Relaxed surfaces of Ti9Sb6Te6Cs (P-31m)

Miller indices refer to the conventional cell with roughly a = 6.8 Å, c = 15.7 Å. A slab's termination, or an adsorbate's site, needn't be the most stable one. Unless it was free, the lattice is the bulk crystal's, which may come from another functional.

A (0001) slab (2 Cs, 12 Sb, 12 Te and 18 Ti atoms, net moment 4.6 μB), relaxed in r2SCAN+rVV10:
44
Lattice="6.8327 0 0 0 11.8347 0 0 0 32.0917" pbc="T T F"
Cs 6.8 0 8.466
Te 2.322 0 11.224
Te 2.273 3.953 11.21
Te 5.688 5.917 11.228
Te 2.273 7.882 11.21
Te 5.682 2.013 11.256
Te 5.682 9.821 11.256
Ti 0.017 0 12.826
Ti 3.393 2.003 12.837
Ti 0.023 3.983 12.83
Ti 3.404 5.917 12.815
Ti 0.023 7.851 12.83
Ti 3.393 9.832 12.837
Sb 4.544 0 14.436
Sb 1.129 1.978 14.464
Sb 4.561 3.954 14.46
Sb 1.157 5.917 14.49
Sb 4.561 7.881 14.46
Sb 1.129 9.857 14.464
Ti 6.808 0 16.028
Ti 3.422 1.973 16.034
Ti 3.422 9.862 16.034
Ti 6.827 3.945 16.058
Ti 3.441 5.917 16.064
Ti 6.827 7.89 16.058
Sb 2.259 0 17.601
Sb 5.688 1.964 17.632
Sb 2.287 3.939 17.628
Sb 2.287 7.895 17.628
Sb 5.688 9.871 17.632
Sb 5.705 5.917 17.656
Ti 0.012 0 19.277
Ti 3.394 1.934 19.262
Ti 0.023 3.914 19.255
Ti 3.4 5.917 19.265
Ti 0.023 7.92 19.255
Ti 3.394 9.901 19.262
Te 4.567 3.904 20.835
Te 4.567 7.931 20.835
Te 4.561 0 20.864
Te 1.143 1.964 20.882
Te 1.095 5.917 20.867
Te 1.143 9.87 20.882
Cs 3.449 5.917 23.626

A (11-20) slab (4 Cs, 24 Sb, 24 Te and 36 Ti atoms, net moment 6.8 μB), relaxed in r2SCAN+rVV10 with the first 32 atoms held:
88
Lattice="11.8347 0 0 0 15.7117 0 0 0 28.9304" pbc="T T F"
Ti 0 0 12.757
Ti 3.945 0 12.757
Ti 7.89 0 12.757
Ti 0 3.223 12.757
Ti 3.945 3.204 12.757
Ti 7.89 3.204 12.757
Cs 0 7.856 12.757
Ti 0 12.489 12.757
Ti 3.945 12.508 12.757
Ti 7.89 12.508 12.757
Te 1.993 4.81 13.908
Te 5.917 4.81 13.872
Te 9.842 4.81 13.908
Sb 1.969 14.13 13.894
Sb 5.917 14.13 13.899
Sb 9.865 14.13 13.894
Sb 0 1.581 15.031
Sb 3.948 1.581 15.036
Sb 7.887 1.581 15.036
Te 3.924 10.901 15.023
Te 7.91 10.901 15.023
Te 0 10.901 15.058
Ti 1.972 0 16.173
Ti 5.917 0 16.173
Ti 9.862 0 16.173
Ti 1.972 3.204 16.173
Ti 5.917 3.223 16.173
Ti 9.862 3.204 16.173
Cs 5.917 7.856 16.173
Ti 1.972 12.508 16.173
Ti 5.917 12.489 16.173
Ti 9.862 12.508 16.173
Te 0 11.535 7.904
Sb 0 1.533 7.996
Sb 3.947 1.533 8.004
Sb 7.888 1.533 8.004
Te 3.965 11.39 7.978
Te 7.87 11.39 7.978
Cs 5.917 8.016 9.115
Ti 1.966 0.135 9.327
Ti 5.917 0.13 9.328
Ti 9.869 0.135 9.327
Ti 1.972 2.98 9.399
Ti 5.917 2.987 9.412
Ti 9.862 2.98 9.399
Ti 1.975 12.386 9.485
Ti 5.917 12.383 9.534
Ti 9.859 12.386 9.485
Te 0 4.694 10.351
Te 3.936 4.707 10.354
Te 7.898 4.707 10.354
Sb 0 14.169 10.438
Sb 3.941 14.174 10.428
Sb 7.893 14.174 10.428
Te 1.994 10.834 11.645
Te 9.841 10.834 11.645
Sb 1.971 1.557 11.656
Sb 5.917 1.55 11.655
Sb 9.864 1.557 11.656
Te 5.917 10.817 11.698
Te 0 4.895 17.232
Te 3.923 4.877 17.285
Te 7.911 4.877 17.285
Sb 0 14.162 17.275
Sb 3.946 14.155 17.274
Sb 7.888 14.155 17.274
Sb 1.976 1.537 18.503
Sb 5.917 1.542 18.493
Sb 9.859 1.537 18.503
Te 1.981 11.005 18.577
Te 5.917 11.018 18.58
Te 9.854 11.005 18.577
Ti 0 3.329 19.396
Ti 3.942 3.326 19.445
Ti 7.893 3.326 19.445
Ti 0 12.724 19.518
Ti 3.945 12.732 19.531
Ti 7.89 12.732 19.531
Ti 0 15.582 19.602
Ti 3.952 15.577 19.603
Ti 7.883 15.577 19.603
Cs 0 7.696 19.815
Sb 1.97 14.179 20.927
Sb 5.917 14.178 20.934
Sb 9.864 14.179 20.927
Te 5.917 4.177 21.027
Te 1.952 4.322 20.952
Te 9.882 4.322 20.952

A (11-22) slab (4 Cs, 24 Sb, 24 Te and 36 Ti atoms, net moment 7.9 μB), relaxed in r2SCAN+rVV10 with the first 26 atoms held:
88
Lattice="11.8347 0 0 0 17.1331 0 0 0 29.1353" pbc="T T F"
Ti 0 2.725 13.001
Ti 3.945 2.725 13.001
Ti 7.89 2.725 13.001
Cs 5.917 11.291 13.001
Te 1.993 14.988 13.864
Te 5.917 15.002 13.897
Te 9.842 14.988 13.864
Ti 0 16.902 14.287
Ti 3.945 16.92 14.279
Ti 7.89 16.92 14.279
Sb 0 5.082 14.456
Sb 3.948 5.084 14.461
Sb 7.887 5.084 14.461
Sb 1.969 1.728 14.674
Sb 5.917 1.73 14.679
Sb 9.865 1.728 14.674
Ti 5.917 7.043 14.849
Ti 1.972 7.026 14.856
Ti 9.862 7.026 14.856
Te 0 8.943 15.238
Te 3.924 8.958 15.271
Te 7.91 8.958 15.271
Ti 1.972 4.087 16.134
Ti 5.917 4.087 16.134
Ti 9.862 4.087 16.134
Cs 0 12.654 16.134
Sb 0 2.328 8.059
Sb 3.939 2.314 8.057
Sb 7.896 2.314 8.057
Ti 1.983 4.219 8.771
Ti 5.917 4.207 8.763
Ti 9.852 4.219 8.771
Te 0 6.165 8.937
Te 3.95 6.149 8.955
Te 7.884 6.149 8.955
Ti 1.96 1.544 9.831
Ti 9.875 1.544 9.831
Ti 5.917 1.551 9.822
Cs 0 10.151 9.935
Te 0 14.113 10.137
Te 3.953 13.953 10.335
Te 7.881 13.953 10.335
Ti 1.994 15.543 11.267
Ti 5.917 15.534 11.285
Ti 9.841 15.543 11.267
Sb 1.966 3.779 11.402
Sb 5.917 3.78 11.398
Sb 9.869 3.779 11.402
Sb 0 0.4 11.477
Sb 3.947 0.406 11.461
Sb 7.888 0.406 11.461
Ti 0 5.778 11.731
Ti 3.921 5.759 11.723
Ti 7.914 5.759 11.723
Te 5.917 7.628 12.111
Te 1.987 7.686 12.137
Te 9.848 7.686 12.137
Te 0 16.317 17.024
Te 3.931 16.259 16.999
Te 7.904 16.259 16.999
Ti 5.917 1.035 17.404
Ti 1.997 1.054 17.413
Ti 9.838 1.054 17.413
Sb 0 3.032 17.737
Sb 3.952 3.033 17.733
Sb 7.883 3.033 17.733
Sb 1.971 6.406 17.675
Sb 5.917 6.412 17.659
Sb 9.864 6.406 17.675
Ti 0 8.411 17.85
Ti 3.923 8.403 17.869
Ti 7.911 8.403 17.869
Te 1.964 9.992 18.8
Te 9.871 9.992 18.8
Te 5.917 9.833 18.998
Cs 5.917 13.795 19.2
Ti 0 5.261 19.313
Ti 3.957 5.268 19.305
Ti 7.877 5.268 19.305
Te 5.917 0.647 20.198
Te 1.967 0.663 20.18
Te 9.868 0.663 20.18
Ti 0 2.606 20.372
Ti 3.935 2.594 20.364
Ti 7.9 2.594 20.364
Sb 1.978 4.498 21.078
Sb 5.917 4.485 21.077
Sb 9.856 4.498 21.078

A (11-21) slab (4 Cs, 24 Sb, 24 Te and 36 Ti atoms, net moment 7.2 μB), relaxed in r2SCAN+rVV10 with the first 34 atoms held:
88
Lattice="11.8347 0 0 -5.9173 16.0788 0 0 0 29.5165" pbc="T T F"
Ti 1.972 3.857 12.517
Ti 5.917 3.875 12.513
Ti 9.862 3.857 12.517
Te -1.993 11.86 13.095
Te 1.993 11.86 13.095
Te 5.917 11.867 13.13
Ti 1.972 0.726 13.198
Ti 5.917 0.726 13.198
Ti 9.862 0.726 13.198
Te 0 5.663 13.265
Te 3.924 5.671 13.3
Te 7.91 5.671 13.3
Ti -3.945 13.674 13.878
Ti 0 13.655 13.882
Ti 3.945 13.674 13.878
Sb -1.969 15.501 14.645
Sb 1.969 15.501 14.645
Sb 5.917 15.502 14.65
Cs 0 9.128 14.867
Sb 1.969 2.755 15.089
Sb 5.917 2.754 15.084
Sb 9.865 2.755 15.089
Ti 0 4.601 15.851
Ti 3.945 4.583 15.855
Ti 7.89 4.583 15.855
Te -3.924 12.586 16.434
Te 3.924 12.586 16.434
Ti 0 1.452 16.536
Ti 3.945 1.452 16.536
Ti 7.89 1.452 16.536
Te 0 12.593 16.468
Te -1.993 6.397 16.638
Te 1.993 6.397 16.638
Te 5.917 6.389 16.603
Sb 1.969 1.235 8.214
Sb 5.917 1.215 8.211
Sb 9.865 1.235 8.214
Te 0 11.878 9.148
Ti 3.955 2.927 9.279
Ti 7.88 2.927 9.279
Ti 0 2.958 9.295
Te -3.949 11.515 9.434
Te 3.949 11.515 9.434
Ti 0 0.142 9.801
Ti 3.944 0.134 9.803
Ti 7.891 0.134 9.803
Te 1.996 4.818 9.847
Te 5.917 4.808 9.846
Te 9.839 4.818 9.847
Cs 0 8.157 10.141
Ti -1.998 12.917 10.645
Ti 1.998 12.917 10.645
Ti 5.917 12.89 10.67
Sb -3.952 14.822 11.235
Sb 3.952 14.822 11.235
Cs 5.917 8.468 11.25
Sb 0 14.825 11.252
Sb 0 2.011 11.79
Sb 3.947 2.011 11.787
Sb 7.888 2.011 11.787
Ti 5.917 14.344 17.22
Ti -1.98 14.362 17.231
Ti 1.98 14.362 17.231
Sb 1.969 0.146 17.93
Sb 9.866 0.146 17.93
Sb 5.917 0.152 17.935
Sb 0 3.432 18.479
Sb 3.941 3.427 18.491
Sb 7.894 3.427 18.491
Cs 5.917 9.753 18.634
Ti 5.917 5.341 19.062
Ti 1.971 5.35 19.085
Ti 9.864 5.35 19.085
Ti 1.965 2.035 19.908
Ti 5.917 2.03 19.915
Ti 9.87 2.035 19.908
Te -1.963 13.428 19.86
Te 1.963 13.428 19.86
Te 5.917 13.442 19.889
Te 0 6.536 20.433
Te 3.956 6.623 20.367
Te 7.879 6.623 20.367
Ti -3.918 15.294 20.43
Ti 0 15.302 20.44
Ti 3.918 15.294 20.43
Sb 0 0.925 21.484
Sb 3.942 0.943 21.502
Sb 7.892 0.943 21.502

A (2-1-11) slab (4 Cs, 24 Sb, 24 Te and 36 Ti atoms, net moment 7.1 μB), relaxed in r2SCAN+rVV10 with the first 37 atoms held:
88
Lattice="11.8347 0 0 5.9173 16.0788 0 0 0 30.688" pbc="T T F"
Sb 5.917 15.689 12.895
Sb 9.865 15.688 12.9
Sb 13.804 15.688 12.9
Ti 7.89 10.77 12.994
Ti 11.835 10.752 12.99
Ti 15.78 10.77 12.994
Ti 7.89 13.901 13.675
Ti 11.835 13.901 13.675
Ti 15.78 13.901 13.675
Ti 1.972 0.953 14.356
Ti 5.917 0.972 14.36
Ti 9.862 0.953 14.356
Sb 9.865 12.114 14.45
Sb 13.804 12.114 14.45
Sb 5.917 12.113 14.455
Te 3.924 8.719 14.867
Te 7.91 8.719 14.867
Te 11.835 8.712 14.901
Cs 5.917 5.499 15.344
Te 3.924 2.278 15.821
Te 7.91 2.278 15.821
Te 11.835 2.286 15.787
Sb 7.887 14.962 16.238
Sb 11.835 14.963 16.233
Sb 15.783 14.962 16.238
Ti 5.917 10.026 16.328
Ti 9.862 10.044 16.332
Ti 13.807 10.044 16.332
Ti 5.917 13.175 17.013
Ti 9.862 13.175 17.013
Ti 13.807 13.175 17.013
Ti 3.945 0.227 17.694
Ti 7.89 0.227 17.694
Ti 11.835 0.246 17.698
Sb 7.887 11.388 17.788
Sb 11.835 11.387 17.793
Sb 15.783 11.388 17.788
Te 7.877 10.846 8.045
Te 15.792 10.846 8.045
Te 11.835 10.757 8.068
Cs 5.917 7.594 8.238
Sb 1.976 0.315 9.319
Sb 5.917 0.329 9.279
Sb 9.859 0.315 9.319
Ti 9.878 11.332 9.792
Ti 13.791 11.332 9.792
Ti 5.917 11.401 9.819
Ti 5.917 14.751 10.341
Ti 9.879 14.768 10.332
Ti 13.79 14.768 10.332
Ti 3.974 1.447 10.975
Ti 7.861 1.447 10.975
Ti 11.835 1.456 10.983
Sb 7.911 12.904 11.079
Sb 11.835 12.888 11.078
Sb 15.759 12.904 11.079
Te 9.842 9.343 11.559
Te 13.827 9.343 11.559
Te 5.917 9.369 11.571
Te 2.002 2.905 12.283
Te 5.917 2.942 12.288
Te 9.832 2.905 12.283
Cs 11.835 6.112 12.285
Te 5.917 8.069 18.375
Te 9.846 8.091 18.384
Te 13.823 8.091 18.384
Cs 11.835 4.836 18.63
Te 5.917 1.634 19.121
Te 1.992 1.617 19.152
Te 9.842 1.617 19.152
Sb 5.917 14.178 19.608
Sb 9.865 14.17 19.613
Sb 13.804 14.17 19.613
Ti 3.963 9.534 19.7
Ti 7.871 9.534 19.7
Ti 11.835 9.544 19.717
Ti 7.887 12.319 20.35
Ti 15.782 12.319 20.35
Ti 11.835 12.298 20.356
Ti 7.89 15.709 20.924
Ti 11.835 15.735 20.898
Ti 15.779 15.709 20.924
Sb 5.917 10.68 21.365
Sb 9.851 10.669 21.367
Sb 13.818 10.669 21.367
Te 3.948 0.136 22.628
Te 7.887 0.136 22.628
Te 11.835 0.135 22.639

A (21-30) slab (5 Cs, 30 Sb, 30 Te and 45 Ti atoms, net moment 9.6 μB), relaxed in r2SCAN+rVV10 with the first 36 atoms held:
110
Lattice="15.7117 0 0 0 18.0777 0 0 0 28.3392" pbc="T T F"
Sb 14.13 3.44 12.677
Te 4.81 3.466 12.686
Sb 1.581 9.467 12.681
Te 10.901 9.487 12.663
Ti 0 15.495 12.679
Ti 3.204 15.495 12.679
Ti 12.508 15.495 12.679
Sb 1.581 5.599 13.425
Te 10.901 5.573 13.416
Ti 0 11.621 13.424
Ti 3.204 11.621 13.424
Ti 12.508 11.621 13.424
Te 4.81 17.629 13.44
Sb 14.13 17.65 13.422
Te 4.81 13.769 14.146
Sb 1.581 1.721 14.166
Te 10.901 1.726 14.193
Ti 0 7.748 14.17
Ti 3.223 7.748 14.17
Cs 7.856 7.748 14.17
Ti 12.489 7.748 14.17
Sb 14.13 13.774 14.173
Ti 0 3.874 14.915
Ti 3.204 3.874 14.915
Ti 12.508 3.874 14.915
Te 4.81 9.922 14.923
Sb 14.13 9.896 14.914
Sb 1.581 15.923 14.917
Te 10.901 15.944 14.9
Ti 0 0 15.661
Ti 3.204 0 15.661
Ti 12.508 0 15.661
Te 4.81 6.008 15.676
Sb 14.13 6.029 15.658
Te 10.901 12.029 15.653
Sb 1.581 12.055 15.662
Te 11.385 14.639 8.014
Sb 1.67 14.66 8.096
Sb 1.652 10.667 8.715
Te 11.354 10.684 8.665
Te 11.651 6.827 9.3
Ti 0.025 16.516 9.261
Te 4.477 0.713 9.406
Cs 8.058 12.651 9.432
Ti 3.272 16.441 9.434
Sb 14.131 0.627 9.542
Sb 1.557 6.822 9.533
Ti 12.482 16.538 9.521
Ti 0.257 12.794 9.683
Ti 3.051 12.847 9.834
Ti 12.297 12.864 9.874
Te 11.202 3.082 10.227
Sb 1.579 3.034 10.307
Ti 0.156 9.029 10.405
Ti 3.032 9.003 10.502
Ti 12.431 9.056 10.529
Sb 14.191 14.763 10.54
Te 4.972 14.807 10.55
Te 4.769 11.082 11.126
Sb 14.184 11.165 11.121
Ti 0.11 5.169 11.201
Ti 3.047 5.17 11.272
Ti 12.428 5.193 11.274
Sb 1.574 17.258 11.32
Te 10.739 17.238 11.361
Cs 7.815 1.501 11.56
Ti 12.493 1.295 11.802
Ti 3.255 1.378 11.812
Ti 15.693 1.357 11.784
Te 4.756 7.272 11.826
Sb 14.185 7.327 11.894
Sb 1.571 13.331 12.005
Te 10.786 13.332 12.032
Te 4.926 2.163 16.307
Sb 14.141 2.164 16.334
Sb 1.527 8.168 16.445
Te 10.956 8.223 16.513
Ti 12.456 14.117 16.527
Ti 3.219 14.2 16.537
Ti 0.019 14.138 16.555
Cs 7.897 13.994 16.78
Te 4.973 16.334 16.978
Sb 14.138 16.315 17.02
Ti 3.283 10.302 17.065
Ti 12.665 10.325 17.067
Ti 15.602 10.326 17.139
Sb 1.528 4.33 17.218
Te 10.943 4.413 17.213
Sb 1.521 0.732 17.799
Te 10.739 0.688 17.789
Ti 3.28 6.439 17.81
Ti 12.68 6.493 17.837
Ti 15.555 6.466 17.934
Sb 14.132 12.461 18.032
Te 4.51 12.414 18.113
Ti 3.415 2.631 18.465
Ti 12.66 2.648 18.505
Ti 15.454 2.701 18.656
Sb 14.155 8.673 18.806
Sb 1.581 14.869 18.797
Ti 3.229 17.035 18.818
Cs 7.654 2.844 18.907
Te 11.235 14.782 18.933
Ti 12.439 17.132 18.905
Te 4.061 8.668 19.04
Ti 15.687 17.056 19.078
Sb 14.06 4.828 19.625
Te 4.357 4.811 19.674
Sb 14.042 0.835 20.243
Te 4.327 0.856 20.326

A (21-31) slab (5 Cs, 30 Sb, 30 Te and 45 Ti atoms, net moment 9.4 μB), relaxed in r2SCAN+rVV10 with the first 45 atoms held:
110
Lattice="17.1331 0 0 6.8123 16.7451 0 0 0 28.6303" pbc="T T F"
Ti 1.362 0.84 12.101
Te 6.692 1.019 12.169
Sb 19.317 7.012 12.327
Ti 9.75 12.762 12.387
Ti 15.54 2.042 12.555
Sb 5.991 7.783 12.618
Te 18.631 13.801 12.802
Ti 6.812 13.957 12.839
Te 12.127 14.099 12.914
Sb 17.952 3.381 13.061
Ti 8.388 9.134 13.126
Cs 11.291 3.771 13.208
Ti 21.007 15.152 13.291
Sb 4.631 4.161 13.355
Te 17.268 10.187 13.502
Ti 5.45 10.329 13.577
Te 10.765 10.486 13.614
Sb 23.404 16.503 13.798
Ti 7.043 5.499 13.861
Ti 19.645 11.524 14.029
Sb 3.266 0.529 14.089
Te 15.891 6.522 14.247
Ti 4.087 6.701 14.315
Te 9.416 6.881 14.383
Sb 22.042 12.873 14.541
Ti 5.663 1.878 14.602
Ti 18.265 7.904 14.769
Sb 8.716 13.644 14.833
Te 14.543 2.917 15.016
Ti 2.725 3.074 15.053
Te 8.04 3.215 15.129
Sb 20.677 9.242 15.275
Ti 11.113 14.995 15.34
Cs 14.016 9.632 15.422
Ti 16.92 4.269 15.505
Sb 7.356 10.022 15.57
Te 19.993 16.049 15.716
Ti 8.175 16.191 15.791
Te 13.49 16.347 15.828
Sb 19.317 5.62 16.012
Ti 9.768 11.361 16.075
Ti 15.557 0.641 16.243
Sb 5.991 6.391 16.303
Te 18.616 12.383 16.462
Ti 6.812 12.563 16.529
Sb 7.439 12.814 8.072
Sb 5.971 9.073 8.704
Te 19.147 14.995 8.73
Te 11.712 15.529 8.957
Ti 9.763 13.764 9.177
Ti 6.785 15.101 9.444
Sb 4.54 5.493 9.497
Te 17.511 11.368 9.526
Ti 8.245 10.519 9.58
Ti 5.637 11.524 9.824
Te 16.693 7.517 9.932
Sb 16.522 0.953 10.026
Te 10.846 11.554 10.033
Ti 21.01 16.299 10.122
Sb 3.21 1.95 10.332
Ti 6.837 6.911 10.256
Ti 19.495 12.9 10.443
Cs 15.342 14.604 10.521
Ti 4.197 7.996 10.586
Te 9.289 8.163 10.618
Sb 22.014 13.97 10.927
Ti 5.516 3.323 11.019
Te 14.712 4.285 11.146
Cs 13.133 8.273 11.062
Ti 18.249 9.355 11.16
Te 7.954 4.601 11.322
Sb 8.75 15.058 11.268
Ti 2.82 4.457 11.374
Sb 20.713 10.587 11.503
Ti 11.178 16.469 11.523
Ti 16.853 5.668 11.904
Sb 7.346 11.401 11.94
Te 13.082 0.726 12.195
Te 12.227 12.677 16.43
Sb 0.833 2.002 16.689
Ti 8.47 7.707 16.724
Sb 4.602 2.822 17.118
Ti 20.942 13.677 17.113
Te 17.355 8.79 17.308
Ti 5.349 8.941 17.26
Sb 6.239 15.091 17.367
Ti 7.088 4.075 17.462
Te 10.525 9.173 17.518
Ti 19.789 10.079 17.613
Sb 10.103 16.171 17.703
Te 16.008 5.213 17.983
Ti 3.981 5.404 18.041
Cs 16.847 15.712 18.13
Ti 5.8 0.498 18.183
Sb 4.965 11.448 18.296
Ti 18.445 6.466 18.371
Ti 11.109 13.842 18.504
Te 14.501 1.834 18.59
Te 8.81 5.791 18.557
Sb 8.78 12.457 18.6
Ti 2.555 1.878 18.798
Ti 17.076 2.902 19.047
Sb 3.618 7.904 19.127
Te 7.696 2.073 19.17
Ti 8.2 15.056 19.195
Ti 22.386 16.38 19.476
Te 20.423 14.619 19.674
Sb 2.217 4.327 19.925
Te 12.98 15.147 19.882
Sb 0.761 0.602 20.564

A (3-1-21) slab (5 Cs, 30 Sb, 30 Te and 45 Ti atoms, net moment 9.5 μB), relaxed in r2SCAN+rVV10 with the first 47 atoms held:
110
Lattice="17.1331 0 0 -6.8123 16.7451 0 0 0 29.5297" pbc="T T F"
Te 2.131 4.609 12.483
Ti 11.683 10.329 12.535
Te 4.088 16.073 12.618
Sb -1.73 5.34 12.759
Ti 10.09 5.499 12.819
Ti -2.512 11.524 12.987
Sb 9.324 11.694 13.054
Te 3.508 0.943 13.229
Ti 13.046 6.701 13.273
Te 5.451 12.46 13.318
Sb -0.366 1.709 13.493
Ti 11.47 1.878 13.56
Ti -1.132 7.904 13.728
Sb 10.689 8.062 13.787
Te -1.942 14.075 13.928
Ti 14.408 3.074 14.011
Te 6.827 8.794 14.064
Sb -5.816 14.824 14.237
Ti 6.02 14.995 14.298
Cs 3.117 9.632 14.38
Ti 0.213 4.269 14.463
Sb 12.049 4.44 14.524
Te -0.594 10.47 14.697
Ti 8.958 16.191 14.75
Te 8.176 5.19 14.833
Sb -4.455 11.202 14.974
Ti 7.365 11.361 15.033
Ti 1.576 0.641 15.201
Sb 13.411 0.81 15.268
Te 0.783 6.805 15.443
Te 9.538 1.576 15.532
Ti 10.321 12.563 15.488
Sb 14.042 7.571 15.707
Ti 8.745 7.74 15.774
Ti -3.857 13.765 15.942
Sb 7.964 13.924 16.002
Te 2.145 3.191 16.143
Ti 11.683 8.935 16.226
Te 4.102 14.656 16.278
Sb 15.405 3.941 16.451
Ti 10.108 4.112 16.512
Cs 0.392 15.494 16.595
Ti -2.512 10.13 16.677
Sb 9.324 10.302 16.739
Te -3.319 16.332 16.911
Ti 13.046 5.307 16.964
Te 5.451 11.051 17.047
Te 10.272 4.643 7.971
Te 11.298 0.768 8.733
Sb -1.654 6.774 8.915
Te 6.306 14.118 9.33
Sb -0.179 3.062 9.588
Ti 10.164 6.68 9.661
Ti 13.127 7.812 9.868
Ti 11.302 3.111 9.959
Sb 10.847 9.293 9.99
Te 7.088 10.414 10.218
Ti 14.707 4.451 10.295
Cs 2.729 13.171 10.427
Sb -5.723 16.208 10.419
Ti -1.058 8.963 10.457
Te -0.886 11.577 10.617
Ti 5.923 16.402 10.701
Ti 0.095 5.551 10.832
Ti 15.972 0.908 11.033
Sb 12.21 5.557 10.951
Te 8.034 6.599 11.211
Sb -4.454 12.589 11.247
Ti 7.317 12.75 11.426
Sb 13.499 2.207 11.499
Ti 1.46 2.007 11.614
Te 0.981 8.041 11.789
Ti 10.435 14.019 11.82
Te 9.466 2.886 11.876
Ti 8.752 9.177 11.944
Sb -3.124 8.953 12.128
Cs 5.806 3.757 12.268
Ti -4.008 15.114 12.344
Sb 8.031 15.369 12.269
Ti 11.598 0.516 17.145
Sb 16.7 0.271 17.243
Sb 10.728 6.683 17.374
Ti -1.154 6.489 17.538
Te 6.563 7.583 17.642
Ti 14.288 1.617 17.684
Te -1.881 12.706 17.653
Ti 6.137 13.631 17.897
Sb 11.23 13.439 17.994
Ti 0.314 2.877 18.054
Sb 12.041 3.043 18.25
Te -0.414 9.072 18.247
Ti 8.757 14.727 18.467
Sb 12.508 10.063 18.557
Ti 7.487 10.067 18.652
Ti -5.14 16.018 18.82
Te 8.459 4.074 18.875
Cs 4.427 4.335 18.985
Ti 8.615 6.687 18.983
Sb 6.5 16.176 19.081
Ti 10.022 11.188 19.199
Te 0.497 5.228 19.279
Sb 13.893 6.347 19.503
Ti 11.598 7.809 19.644
Ti -3.733 12.505 19.558
Ti -2.537 8.956 19.8
Sb 7.779 12.563 19.905
Te 1.57 1.631 20.084
Sb 9.231 8.846 20.56
Te -3.855 14.807 20.837
Te -2.669 10.968 21.518

A (2-1-12) slab (4 Cs, 24 Sb, 24 Te and 36 Ti atoms, net moment 7.1 μB), relaxed in r2SCAN+rVV10 with the first 44 atoms held:
88
Lattice="11.8347 0 0 0 17.1331 0 0 0 31.726" pbc="T T F"
Ti 1.972 10.108 13.019
Ti 5.917 10.09 13.011
Ti 9.862 10.108 13.019
Sb 3.948 14.949 13.884
Sb 7.887 14.949 13.884
Sb 0 14.951 13.88
Te 1.993 1.228 14.137
Te 5.917 1.242 14.105
Te 9.842 1.228 14.137
Cs 0 4.479 14.297
Ti 1.972 13.046 14.297
Ti 5.917 13.046 14.297
Ti 9.862 13.046 14.297
Te 1.993 7.731 14.456
Te 5.917 7.717 14.488
Te 9.842 7.731 14.456
Sb 0 11.14 14.713
Sb 3.948 11.142 14.709
Sb 7.887 11.142 14.709
Ti 1.972 15.984 15.574
Ti 5.917 16.001 15.582
Ti 9.862 15.984 15.574
Ti 0 8.728 16.144
Ti 3.945 8.745 16.152
Ti 7.89 8.745 16.152
Sb 1.969 13.587 17.017
Sb 5.917 13.589 17.013
Sb 9.865 13.587 17.017
Te 0 17.012 17.238
Te 3.924 16.998 17.27
Te 7.91 16.998 17.27
Cs 5.917 3.117 17.429
Ti 0 11.683 17.429
Ti 3.945 11.683 17.429
Ti 7.89 11.683 17.429
Te 0 6.354 17.621
Te 3.924 6.368 17.589
Te 7.91 6.368 17.589
Sb 1.969 9.78 17.841
Sb 5.917 9.778 17.846
Sb 9.865 9.78 17.841
Ti 0 14.639 18.715
Ti 3.945 14.621 18.707
Ti 7.89 14.621 18.707
Te 1.969 11.228 8.187
Te 5.917 11.215 8.172
Te 9.866 11.228 8.187
Ti 0 11.355 9.98
Ti 3.949 11.368 9.96
Ti 7.886 11.368 9.96
Sb 1.969 16.482 10.614
Sb 5.917 16.486 10.599
Sb 9.865 16.482 10.614
Ti 0 14.633 11.197
Ti 3.949 14.638 11.195
Ti 7.886 14.638 11.195
Cs 5.917 5.823 11.281
Te 0 9.054 11.317
Te 3.928 9.056 11.301
Te 7.907 9.056 11.301
Sb 1.976 12.635 11.544
Sb 5.917 12.627 11.547
Sb 9.859 12.635 11.544
Ti 0 0.075 12.51
Ti 3.947 0.061 12.486
Ti 7.887 0.061 12.486
Ti 1.97 7.535 19.239
Ti 5.917 7.521 19.216
Ti 9.865 7.535 19.239
Sb 0 12.102 20.179
Sb 3.941 12.094 20.182
Sb 7.893 12.094 20.182
Cs 0 1.773 20.445
Te 1.99 15.673 20.425
Te 5.917 15.675 20.409
Te 9.845 15.673 20.425
Ti 1.968 10.091 20.531
Ti 5.917 10.096 20.529
Ti 9.866 10.091 20.531
Sb 0 8.243 21.127
Sb 3.948 8.247 21.112
Sb 7.887 8.247 21.112
Ti 5.917 13.374 21.745
Ti 1.969 13.361 21.766
Ti 9.866 13.361 21.766
Te 3.948 13.501 23.539
Te 7.886 13.501 23.539
Te 0 13.514 23.554
